Relaxed surfaces of CoNi2Cu2 (R-3m)

Miller indices refer to the conventional cell with roughly a = 2.5 Å, c = 30.7 Å. A slab's termination, or an adsorbate's site, needn't be the most stable one. Unless it was free, the lattice is the bulk crystal's, which may come from another functional.

A (0001) slab (2 Co, 4 Cu and 4 Ni atoms), relaxed in RPBE:
10
Lattice="2.5385 0 0 -1.2693 2.1984 0 0 0 32.8486" pbc="T T F"
Cu 0 0 7.083
Ni 1.269 0.733 9.188
Co 0 1.466 11.206
Ni 0 0 13.232
Cu 1.269 0.733 15.35
Cu 0 1.466 17.498
Ni 0 0 19.617
Co 1.269 0.733 21.642
Ni 0 1.466 23.661
Cu 0 0 25.766

A (0001) slab with H added as an adsorbate (8 Co, 16 Cu, 1 H and 16 Ni atoms, net moment 0.2 μB), relaxed in RPBE with the first 32 atoms held:
41
Lattice="5.077 0 0 -2.5385 4.3968 0 0 0 32.8486" pbc="T T F"
Cu 0 0 5.833
Cu 2.539 0 5.833
Cu -1.269 2.198 5.833
Cu 1.269 2.198 5.833
Ni 1.269 0.733 7.938
Ni 3.808 0.733 7.938
Ni 0 2.931 7.938
Ni 2.539 2.931 7.938
Co 0 1.466 9.956
Co 2.539 1.466 9.956
Co -1.269 3.664 9.956
Co 1.269 3.664 9.956
Ni 0 0 11.982
Ni 2.539 0 11.982
Ni -1.269 2.198 11.982
Ni 1.269 2.198 11.982
Cu 1.269 0.733 14.1
Cu 3.808 0.733 14.1
Cu 0 2.931 14.1
Cu 2.539 2.931 14.1
Cu 0 1.466 16.248
Cu 2.539 1.466 16.248
Cu -1.269 3.664 16.248
Cu 1.269 3.664 16.248
Ni 0 0 18.367
Ni 2.539 0 18.367
Ni -1.269 2.198 18.367
Ni 1.269 2.198 18.367
Co 1.269 0.733 20.392
Co 3.808 0.733 20.392
Co 0 2.931 20.392
Co 2.539 2.931 20.392
Ni 2.538 1.461 22.398
Ni -1.266 3.666 22.398
Ni 1.266 3.666 22.398
Ni 0 1.466 22.474
Cu 2.538 0 24.476
Cu 1.272 2.2 24.56
Cu 3.805 2.2 24.561
Cu 2.538 4.394 24.561
H 2.537 2.931 25.51

A (0001) slab with H added as an adsorbate (8 Co, 16 Cu, 1 H and 16 Ni atoms, net moment 0.2 μB), relaxed in RPBE with the first 32 atoms held:
41
Lattice="5.077 0 0 -2.5385 4.3968 0 0 0 32.8486" pbc="T T F"
Cu 0 0 5.833
Cu 2.539 0 5.833
Cu -1.269 2.198 5.833
Cu 1.269 2.198 5.833
Ni 1.269 0.733 7.938
Ni 3.808 0.733 7.938
Ni 0 2.931 7.938
Ni 2.539 2.931 7.938
Co 0 1.466 9.956
Co 2.539 1.466 9.956
Co -1.269 3.664 9.956
Co 1.269 3.664 9.956
Ni 0 0 11.982
Ni 2.539 0 11.982
Ni -1.269 2.198 11.982
Ni 1.269 2.198 11.982
Cu 1.269 0.733 14.1
Cu 3.808 0.733 14.1
Cu 0 2.931 14.1
Cu 2.539 2.931 14.1
Cu 0 1.466 16.248
Cu 2.539 1.466 16.248
Cu -1.269 3.664 16.248
Cu 1.269 3.664 16.248
Ni 0 0 18.367
Ni 2.539 0 18.367
Ni -1.269 2.198 18.367
Ni 1.269 2.198 18.367
Co 1.269 0.733 20.392
Co 3.808 0.733 20.392
Co 0 2.931 20.392
Co 2.539 2.931 20.392
Ni 0 1.466 22.378
Ni 2.539 1.471 22.428
Ni -1.274 3.661 22.428
Ni 1.274 3.661 22.428
Cu 2.539 0 24.503
Cu 0 0.005 24.553
Cu -1.265 2.196 24.553
Cu 1.265 2.196 24.553
H 0 1.466 25.51

A (0001) slab with CO added as an adsorbate (1 C, 8 Co, 16 Cu, 16 Ni and 1 O atoms, net moment 0.4 μB), relaxed in RPBE with the first 32 atoms held:
42
Lattice="5.077 0 0 -2.5385 4.3968 0 0 0 32.8486" pbc="T T F"
Cu 0 0 5.833
Cu 2.539 0 5.833
Cu -1.269 2.198 5.833
Cu 1.269 2.198 5.833
Ni 1.269 0.733 7.938
Ni 3.808 0.733 7.938
Ni 0 2.931 7.938
Ni 2.539 2.931 7.938
Co 0 1.466 9.956
Co 2.539 1.466 9.956
Co -1.269 3.664 9.956
Co 1.269 3.664 9.956
Ni 0 0 11.982
Ni 2.539 0 11.982
Ni -1.269 2.198 11.982
Ni 1.269 2.198 11.982
Cu 1.269 0.733 14.1
Cu 3.808 0.733 14.1
Cu 0 2.931 14.1
Cu 2.539 2.931 14.1
Cu 0 1.466 16.248
Cu 2.539 1.466 16.248
Cu -1.269 3.664 16.248
Cu 1.269 3.664 16.248
Ni 0 0 18.367
Ni 2.539 0 18.367
Ni -1.269 2.198 18.367
Ni 1.269 2.198 18.367
Co 1.269 0.733 20.392
Co 3.808 0.733 20.392
Co 0 2.931 20.392
Co 2.539 2.931 20.392
Ni 0.002 1.464 22.4
Ni 2.536 1.464 22.4
Ni -1.269 3.667 22.4
Ni 1.269 3.664 22.468
Cu -1.269 2.198 24.451
Cu 0.002 0.001 24.575
Cu 2.537 0.001 24.575
Cu 1.269 2.196 24.575
C 1.27 0.733 26.033
O 1.27 0.733 27.209

A (0001) slab with CO added as an adsorbate (1 C, 8 Co, 16 Cu, 16 Ni and 1 O atoms, net moment 0.3 μB), relaxed in RPBE with the first 32 atoms held:
42
Lattice="5.077 0 0 -2.5385 4.3968 0 0 0 32.8486" pbc="T T F"
Cu 0 0 5.833
Cu 2.539 0 5.833
Cu -1.269 2.198 5.833
Cu 1.269 2.198 5.833
Ni 1.269 0.733 7.938
Ni 3.808 0.733 7.938
Ni 0 2.931 7.938
Ni 2.539 2.931 7.938
Co 0 1.466 9.956
Co 2.539 1.466 9.956
Co -1.269 3.664 9.956
Co 1.269 3.664 9.956
Ni 0 0 11.982
Ni 2.539 0 11.982
Ni -1.269 2.198 11.982
Ni 1.269 2.198 11.982
Cu 1.269 0.733 14.1
Cu 3.808 0.733 14.1
Cu 0 2.931 14.1
Cu 2.539 2.931 14.1
Cu 0 1.466 16.248
Cu 2.539 1.466 16.248
Cu -1.269 3.664 16.248
Cu 1.269 3.664 16.248
Ni 0 0 18.367
Ni 2.539 0 18.367
Ni -1.269 2.198 18.367
Ni 1.269 2.198 18.367
Co 1.269 0.733 20.392
Co 3.808 0.733 20.392
Co 0 2.931 20.392
Co 2.539 2.931 20.392
Ni 0.001 1.451 22.418
Ni 2.539 1.465 22.401
Ni -1.28 3.67 22.417
Ni 1.283 3.671 22.418
Cu 2.541 0.002 24.474
Cu 1.272 2.197 24.475
Cu 3.807 2.196 24.474
Cu -2.537 4.396 24.658
C -2.51 4.378 26.528
O -2.492 4.366 27.682

A (0001) slab with CO added as an adsorbate (1 C, 8 Co, 16 Cu, 16 Ni and 1 O atoms, net moment 0.4 μB), relaxed in RPBE with the first 32 atoms held:
42
Lattice="5.077 0 0 -2.5385 4.3968 0 0 0 32.8486" pbc="T T F"
Cu 0 0 5.833
Cu 2.539 0 5.833
Cu -1.269 2.198 5.833
Cu 1.269 2.198 5.833
Ni 1.269 0.733 7.938
Ni 3.808 0.733 7.938
Ni 0 2.931 7.938
Ni 2.539 2.931 7.938
Co 0 1.466 9.956
Co 2.539 1.466 9.956
Co -1.269 3.664 9.956
Co 1.269 3.664 9.956
Ni 0 0 11.982
Ni 2.539 0 11.982
Ni -1.269 2.198 11.982
Ni 1.269 2.198 11.982
Cu 1.269 0.733 14.1
Cu 3.808 0.733 14.1
Cu 0 2.931 14.1
Cu 2.539 2.931 14.1
Cu 0 1.466 16.248
Cu 2.539 1.466 16.248
Cu -1.269 3.664 16.248
Cu 1.269 3.664 16.248
Ni 0 0 18.367
Ni 2.539 0 18.367
Ni -1.269 2.198 18.367
Ni 1.269 2.198 18.367
Co 1.269 0.733 20.392
Co 3.808 0.733 20.392
Co 0 2.931 20.392
Co 2.539 2.931 20.392
Ni 0.005 1.463 22.43
Ni 2.534 1.463 22.43
Ni -1.269 3.67 22.43
Ni 1.269 3.664 22.375
Cu -1.269 2.199 24.479
Cu 0 0 24.565
Cu 2.54 0 24.565
Cu 1.27 2.2 24.565
C 1.271 3.665 26.028
O 1.271 3.665 27.204
